Relaxed structures: CoSi on ZnTe(001)

The contact is strained to fit the semiconductor's face, in one or more orientations, and the learned potential PET-MAD chose the terminations. DFT then relaxed each cell, with the semiconductor's middle held.

A periodic cell with two interfaces (Co28Si28Te16Zn16), relaxed in r2SCAN:
88
Lattice="4.3237 4.3237 0 -4.3237 4.3237 0 -0.2703 2.6134 40.6887" pbc="T T T"
Zn -2.162 6.486 0.764
Zn 2.162 6.486 0.764
Te -2.162 4.324 2.293
Te 2.162 4.324 2.293
Zn 0 4.324 3.822
Zn 0 8.647 3.822
Te 0 2.162 5.35
Te 0 6.486 5.35
Zn -2.161 6.454 6.881
Zn 2.161 6.503 6.87
Te -2.187 4.309 8.432
Te 2.128 4.327 8.367
Zn 0.007 4.39 9.946
Zn -0.095 8.739 9.925
Te 0.36 2.175 11.44
Te 0.001 6.548 11.452
Zn -2.006 2.738 12.46
Co -0.275 1.754 13.963
Co -0.261 6.071 13.986
Si 1.897 5.183 14.139
Si -2.41 5.265 14.062
Si -0.176 3.902 14.749
Si -0.203 8.233 14.709
Co 1.923 7.409 14.899
Co 1.941 3.057 14.97
Co -1.456 5.214 16.187
Co 2.866 5.231 16.195
Si -3.684 6.072 16.229
Si 0.638 6.088 16.226
Si -1.5 3.106 17.064
Co 0.699 3.971 17.114
Si -1.498 7.43 17.071
Co 0.703 8.287 17.104
Co -0.196 1.791 18.409
Co -0.195 6.115 18.404
Si -2.317 5.259 18.455
Si 2.009 5.26 18.458
Si -0.153 3.913 19.279
Co -2.357 7.38 19.328
Co 1.965 7.381 19.33
Si -0.151 8.239 19.278
Co -1.46 5.219 20.622
Co 2.864 5.219 20.624
Si -3.666 6.075 20.671
Si 0.658 6.075 20.672
Si -1.504 3.096 21.5
Co 0.702 3.951 21.545
Si -1.504 7.419 21.499
Co 0.702 8.275 21.545
Co -0.194 1.789 22.842
Co -0.195 6.113 22.84
Si -2.314 5.256 22.892
Si 2.009 5.257 22.89
Si -0.154 3.911 23.713
Si -0.154 8.234 23.713
Co -2.36 7.381 23.763
Co 1.967 7.381 23.761
Co -1.46 5.202 25.061
Co 2.859 5.207 25.058
Si -3.659 6.066 25.109
Si 0.657 6.069 25.104
Si -1.521 3.093 25.944
Si -1.52 7.413 25.945
Co 0.707 3.947 25.994
Co 0.703 8.273 25.976
Co -0.232 6.102 27.231
Co 4.113 6.096 27.234
Si 1.983 5.288 27.385
Si -2.349 5.269 27.464
Si -0.274 3.92 28.08
Si -0.235 8.243 28.079
Co 1.893 7.428 28.197
Co -2.429 7.44 28.251
Zn 1.762 4.737 29.964
Te -2.419 6.56 30.764
Te 1.892 7.103 30.775
Zn -0.221 2.657 32.272
Zn -0.308 6.997 32.28
Te -0.258 4.814 33.812
Te -0.284 9.142 33.819
Zn -2.432 4.775 35.338
Zn 1.892 4.775 35.338
Te -2.432 6.937 36.867
Te 1.892 6.937 36.867
Zn -0.27 2.613 38.396
Zn -0.27 6.937 38.396
Te -0.27 4.775 39.924
Te -0.27 9.099 39.924

A periodic cell with two interfaces (Co70Si70Te40Zn44), relaxed in r2SCAN:
224
Lattice="4.3237 8.6474 0 -8.6474 4.3237 0 -0.0772 -2.5746 41.7825" pbc="T T T"
Zn -2.162 2.162 0.764
Zn -6.486 6.486 0.764
Zn -2.162 6.486 0.764
Zn 2.162 6.486 0.764
Zn -2.162 10.809 0.764
Te -6.486 4.324 2.293
Te -2.162 4.324 2.293
Te 2.162 4.324 2.293
Te -2.162 8.647 2.293
Te 2.162 8.647 2.293
Zn 0 0 3.822
Zn -4.324 4.324 3.822
Zn 0 4.324 3.822
Zn -4.324 8.647 3.822
Zn 0 8.647 3.822
Te -4.324 2.162 5.35
Te 0 2.162 5.35
Te -4.324 6.486 5.35
Te 0 6.486 5.35
Te -4.324 10.809 5.35
Zn -2.167 2.192 6.875
Zn -6.485 6.488 6.873
Zn -2.168 6.507 6.875
Zn 2.177 6.463 6.864
Zn -2.162 10.798 6.905
Te 2.233 8.643 8.341
Te -6.425 4.346 8.416
Te 2.211 4.312 8.409
Te -2.234 4.361 8.403
Te -2.24 8.63 8.443
Zn -0.02 4.37 9.789
Zn 0.045 8.636 9.769
Zn 0.057 -0.057 9.889
Zn -4.338 4.472 10.082
Zn -4.377 8.586 10.12
Te -4.304 2.143 11.283
Te 0.063 2.204 11.303
Te 0.008 6.504 11.296
Te -4.262 10.837 11.554
Te -4.287 6.503 11.908
Zn -2.146 2.412 12.736
Zn -2.013 9.871 12.709
Zn 2.136 6.05 12.832
Zn -1.81 7.214 13.166
Zn -6.881 6.86 13.255
Co -4.974 6.389 14.704
Si -0.497 1.674 14.845
Si -3.031 5.062 14.84
Co 1.063 5.526 14.848
Si -5.635 8.667 14.831
Co -1.554 8.956 14.823
Si -6.517 2.556 14.916
Co -8.465 3.781 14.882
Si 0.41 7.748 14.854
Co -2.401 2.905 14.956
Si -4.18 1.666 15.482
Si -0.705 4.26 15.52
Si -6.736 5.109 15.467
Si -3.338 7.757 15.532
Si 2.741 6.869 15.563
Co -2.191 0.41 15.737
Co 1.288 3.003 15.658
Co -4.773 3.869 15.736
Co -1.336 6.463 15.655
Co -3.919 9.947 15.773
Si -0.331 0.182 17.022
Co -0.957 2.451 17.014
Co -7.027 3.323 17.025
Co 2.485 5.037 17.012
Co -3.584 5.926 16.955
Si 0.518 6.224 17.011
Si -5.529 7.088 16.986
Co -0.124 8.515 16.986
Si -2.069 9.684 17.036
Si -2.939 3.635 17.066
Si 0.744 3.708 17.841
Si -5.317 4.571 17.848
Si -1.862 7.157 17.833
Si -2.728 1.115 17.855
Co -4.741 2.35 17.934
Co -1.271 4.953 17.906
Co -7.323 5.82 17.887
Co 2.168 7.542 17.909
Co -3.876 8.394 17.907
Si -4.462 10.62 17.878
Co 0.135 -0.514 19.209
Co -2.456 2.938 19.217
Si -3.096 5.217 19.244
Co 1.002 5.534 19.203
Co -5.053 6.395 19.19
Co -1.595 8.982 19.203
Si -0.496 1.754 19.254
Si -6.558 2.617 19.262
Si 0.359 7.807 19.255
Si -5.694 8.668 19.251
Co -2.173 0.449 20.127
Si -4.181 1.695 20.081
Co 1.287 3.042 20.124
Co -4.765 3.91 20.122
Si -0.719 4.293 20.072
Si -6.775 5.161 20.067
Co -1.31 6.5 20.121
Si 2.734 6.89 20.077
Si -3.317 7.748 20.07
Co -3.905 9.959 20.127
Co -0.978 2.464 21.421
Co -7.036 3.329 21.417
Co 2.477 5.06 21.417
Co -3.575 5.923 21.417
Co -0.115 8.514 21.423
Si -0.346 0.185 21.469
Si -2.936 3.645 21.466
Si 0.521 6.237 21.47
Si -5.533 7.102 21.46
Si -2.074 9.694 21.464
Si -2.713 1.107 22.296
Co 1.327 1.494 22.339
Co -4.723 2.354 22.338
Si 0.745 3.706 22.294
Si -5.311 4.567 22.286
Co -1.259 4.951 22.34
Si -1.847 7.159 22.291
Co 2.192 7.546 22.348
Co -3.862 8.41 22.337
Si -4.449 10.622 22.294
Co 0.132 -0.521 23.643
Co -2.449 2.938 23.636
Co -5.052 6.399 23.628
Co -1.586 8.99 23.631
Si -0.5 1.754 23.692
Si -6.557 2.617 23.674
Si -3.089 5.215 23.671
Co 1.008 5.537 23.65
Si 0.368 7.807 23.698
Si -5.691 8.682 23.686
Si -4.173 1.689 24.501
Co -4.764 3.904 24.53
Si -0.714 4.296 24.514
Si -6.777 5.157 24.497
Si 2.736 6.89 24.527
Si -3.307 7.752 24.489
Co -2.174 0.444 24.571
Co 1.28 3.051 24.554
Co -1.298 6.5 24.562
Co -3.914 9.965 24.55
Co -7.04 3.324 25.833
Co -3.552 5.925 25.824
Si -0.352 0.188 25.923
Co -0.965 2.473 25.863
Si -2.927 3.651 25.888
Co 2.479 5.073 25.885
Si 0.527 6.256 25.943
Si -5.535 7.115 25.866
Co -0.098 8.519 25.878
Si -2.072 9.696 25.884
Co -4.718 2.339 26.728
Si -5.3 4.545 26.669
Si -1.832 7.15 26.738
Co -3.853 8.406 26.706
Si -2.699 1.097 26.763
Co 1.319 1.493 26.754
Si 0.763 3.689 26.755
Co -1.257 4.963 26.799
Co 2.194 7.553 26.84
Si -4.443 10.612 26.755
Co -5.053 6.376 27.95
Co -2.419 2.953 28.028
Co -1.561 8.96 28.046
Co 0.171 -0.524 28.06
Co 1.024 5.51 28.106
Si -6.541 2.581 28.176
Si -3.116 5.221 28.168
Si -5.649 8.648 28.233
Si -0.483 1.719 28.272
Si 0.389 7.751 28.367
Si -4.155 1.641 28.845
Co -4.748 3.825 28.84
Si -6.694 5.04 28.827
Si -3.384 7.654 28.787
Si -0.664 4.175 28.894
Co -3.887 9.901 28.924
Co -2.208 0.445 29.019
Co 1.334 2.92 28.997
Co -1.382 6.426 29.05
Si 2.82 6.871 29.002
Zn 1.575 4.737 30.448
Zn -1.755 8.537 30.423
Zn -2.981 3.767 30.487
Zn -5.666 3.877 30.964
Te -2.234 1.522 31.625
Te 1.914 2.021 31.593
Te -2.066 6.072 31.72
Te -6.63 1.748 32.105
Te 2.094 6.482 32.141
Zn -4.402 6.164 33.109
Zn -0.159 1.728 33.239
Zn -4.259 1.667 33.364
Zn -0.074 6.037 33.5
Zn -4.487 10.351 33.614
Te -4.376 3.964 34.77
Te -0.059 -0.349 34.932
Te -0.095 3.834 34.901
Te -4.407 8.127 34.925
Te -0.09 8.232 34.974
Zn -2.239 -0.413 36.432
Zn -6.563 3.911 36.432
Zn -2.239 3.911 36.432
Zn 2.085 3.911 36.432
Zn -2.239 8.235 36.432
Te -6.563 1.749 37.961
Te -2.239 1.749 37.961
Te -6.563 6.073 37.961
Te -2.239 6.073 37.961
Te 2.085 6.073 37.961
Zn -4.401 1.749 39.49
Zn -0.077 1.749 39.49
Zn -4.401 6.073 39.49
Zn -0.077 6.073 39.49
Zn -4.401 10.397 39.49
Te -0.077 -0.413 41.018
Te -4.401 3.911 41.018
Te -0.077 3.911 41.018
Te -4.401 8.235 41.018
Te -0.077 8.235 41.018

A periodic cell with two interfaces (Co70Si70Te40Zn45), relaxed in r2SCAN:
225
Lattice="4.3237 8.6474 0 -8.6474 4.3237 0 2.0664 4.2054 42.117" pbc="T T T"
Zn -2.162 2.162 0.764
Zn -6.486 6.486 0.764
Zn -2.162 6.486 0.764
Zn 2.162 6.486 0.764
Zn -2.162 10.809 0.764
Te -6.486 4.324 2.293
Te -2.162 4.324 2.293
Te -6.486 8.647 2.293
Te -2.162 8.647 2.293
Te 2.162 8.647 2.293
Zn -4.324 4.324 3.822
Zn 0 4.324 3.822
Zn -4.324 8.647 3.822
Zn 0 8.647 3.822
Zn -4.324 12.971 3.822
Te 0 2.162 5.35
Te -4.324 6.486 5.35
Te 0 6.486 5.35
Te -4.324 10.809 5.35
Te 0 10.809 5.35
Zn -2.172 2.182 6.855
Zn -6.472 6.445 6.885
Zn -2.164 6.476 6.874
Zn 2.159 6.452 6.869
Zn -2.158 10.854 6.895
Te 2.098 8.653 8.326
Te -2.253 4.317 8.422
Te -6.442 8.604 8.405
Te -2.176 8.652 8.363
Te -6.347 4.337 8.491
Zn 4.301 8.626 9.721
Zn -0.028 4.284 9.781
Zn -0.04 8.792 9.897
Zn -4.273 8.492 9.964
Zn -4.21 4.292 10.284
Te -0.033 6.508 11.201
Te -4.258 10.795 11.217
Te -0.101 2.115 11.271
Te -4.234 6.569 11.81
Te -0.055 10.686 11.767
Zn -6.685 5.568 12.595
Zn 2.171 6.533 12.594
Zn 2.395 10.653 13.137
Zn -2.589 11.52 13.12
Zn -1.661 6.658 13.214
Co -3.61 7.215 14.59
Co -0.147 9.931 14.631
Co -1.015 3.807 14.745
Si 0.316 5.733 14.724
Si 3.686 8.341 14.688
Si -2.385 9.2 14.677
Co -2.7 13.3 14.726
Co 2.485 6.421 14.838
Si -5.839 6.613 14.799
Si 1.086 11.913 14.804
Si -4.928 8.948 15.307
Si 0.26 2.035 15.389
Si -2.368 5.489 15.442
Si 1.108 8.12 15.358
Co -1.077 7.496 15.511
Co 2.382 10.095 15.549
Si -1.465 11.57 15.474
Co 1.505 4.016 15.615
Co -3.68 10.953 15.59
Co -4.567 4.916 15.664
Co -3.128 8.678 16.813
Si -0.841 9.329 16.846
Si -1.691 3.282 16.906
Co -0.531 5.255 16.88
Si 1.745 5.88 16.924
Co -6.604 6.087 16.895
Si -4.298 6.746 16.904
Co 2.929 7.857 16.886
Co 0.348 11.28 16.881
Si -3.457 12.786 16.914
Si 0.814 3.495 17.737
Si -1.775 6.964 17.71
Si 1.676 9.546 17.723
Si -4.383 10.393 17.707
Co -3.011 4.938 17.795
Co 0.426 7.548 17.779
Co -5.611 8.383 17.778
Co 3.881 10.129 17.791
Co -2.156 10.972 17.767
Si -0.914 12.991 17.76
Co -1.012 3.756 19.082
Si 0.171 5.718 19.128
Co 2.447 6.348 19.081
Si -5.882 6.575 19.137
Co -3.603 7.218 19.077
Si 3.629 8.302 19.131
Si -2.425 9.166 19.115
Co -0.155 9.805 19.068
Si 1.037 11.762 19.131
Co -2.748 13.263 19.086
Si 1.089 8.088 19.943
Si -4.963 8.946 19.946
Si -1.507 11.535 19.947
Co 1.475 4.04 20.001
Co -4.575 4.9 20.002
Si -2.368 5.496 19.952
Co -1.119 7.502 19.996
Co 2.339 10.098 20.001
Si 4.548 10.679 19.954
Co -3.713 10.95 19.993
Co -0.541 5.233 21.294
Si 1.739 5.868 21.338
Co -6.592 6.095 21.296
Si -4.313 6.732 21.343
Co 2.918 7.826 21.291
Co -3.133 8.688 21.291
Si -0.855 9.327 21.337
Co 0.322 11.285 21.293
Si 2.602 11.923 21.346
Si -3.45 12.783 21.34
Si 0.814 3.496 22.169
Co -3.03 4.947 22.218
Si -1.78 6.956 22.168
Co 0.431 7.54 22.21
Co -5.623 8.401 22.216
Si 1.679 9.55 22.165
Co 3.888 10.135 22.214
Si -4.373 10.411 22.162
Co -2.164 10.997 22.213
Si -0.916 13.008 22.171
Co -1.016 3.758 23.514
Co 2.446 6.345 23.505
Co -3.608 7.212 23.514
Co -0.148 9.812 23.504
Co -2.744 13.269 23.512
Si 0.168 5.711 23.556
Si -5.883 6.571 23.567
Si 3.626 8.307 23.554
Si -2.426 9.169 23.558
Si 1.029 11.768 23.564
Co 1.476 4.031 24.428
Si -2.375 5.494 24.388
Co -1.12 7.498 24.429
Si 1.088 8.089 24.369
Si -4.962 8.946 24.381
Co 2.335 10.098 24.433
Si 4.547 10.678 24.381
Co -3.717 10.956 24.419
Si -1.503 11.549 24.379
Co -0.256 13.55 24.443
Co -0.549 5.248 25.717
Co 2.905 7.835 25.707
Co -3.138 8.682 25.719
Co 0.316 11.29 25.741
Co -2.287 14.748 25.746
Si 1.736 5.867 25.766
Si -4.325 6.728 25.801
Si -0.857 9.324 25.78
Si 2.59 11.929 25.781
Si -3.457 12.777 25.784
Si 0.831 3.512 26.609
Si -1.772 6.965 26.617
Co 0.44 7.553 26.619
Co -5.606 8.397 26.639
Si 1.678 9.555 26.603
Co 3.884 10.132 26.649
Si -4.366 10.413 26.576
Co -2.136 10.994 26.611
Co -3.035 4.963 26.666
Si -0.897 13.009 26.65
Co 2.437 6.389 27.885
Co 3.316 12.442 27.888
Co -2.737 13.284 27.903
Co -3.595 7.247 27.972
Co -0.145 9.853 27.968
Si 0.2 5.731 28.078
Si 3.637 8.332 28.147
Si -2.406 9.199 28.117
Si 1.058 11.803 28.103
Si -5.883 6.575 28.163
Si 4.63 10.739 28.744
Co -3.66 10.972 28.684
Co 1.528 4.043 28.772
Si -2.256 5.544 28.805
Co -1.05 7.485 28.796
Si 1.169 8.128 28.758
Si -4.896 9.056 28.765
Co 2.386 10.12 28.805
Si -1.504 11.569 28.805
Co -0.173 13.535 28.928
Zn -4.193 6.821 30.35
Zn 0.651 10.335 30.465
Zn -0.395 6.377 30.759
Zn 3.335 10.551 30.926
Zn -4.211 10.709 30.883
Te -0.068 12.827 31.717
Te -0.078 4.156 32.112
Te -4.404 8.5 32.325
Te -0.08 8.52 32.313
Te 4.186 8.518 32.382
Zn -2.103 12.865 33.543
Zn 1.989 12.926 33.526
Zn 2.004 4.145 33.755
Zn -2.225 8.55 33.829
Zn 2.033 8.513 33.884
Te -2.266 6.332 35.235
Te -2.232 10.761 35.227
Te 2.045 10.788 35.215
Te -2.237 14.948 35.225
Te 2.058 6.306 35.285
Zn -0.096 6.367 36.767
Zn -4.419 10.691 36.767
Zn -0.096 10.691 36.767
Zn 4.228 10.691 36.767
Zn -0.096 15.015 36.767
Te -4.419 8.529 38.295
Te -0.096 8.529 38.295
Te 4.228 8.529 38.295
Te -0.096 12.853 38.295
Te 4.228 12.853 38.295
Zn 2.066 4.205 39.824
Zn -2.257 8.529 39.824
Zn 2.066 8.529 39.824
Zn -2.257 12.853 39.824
Zn 2.066 12.853 39.824
Te -2.257 6.367 41.353
Te 2.066 6.367 41.353
Te -2.257 10.691 41.353
Te 2.066 10.691 41.353
Te -2.257 15.015 41.353
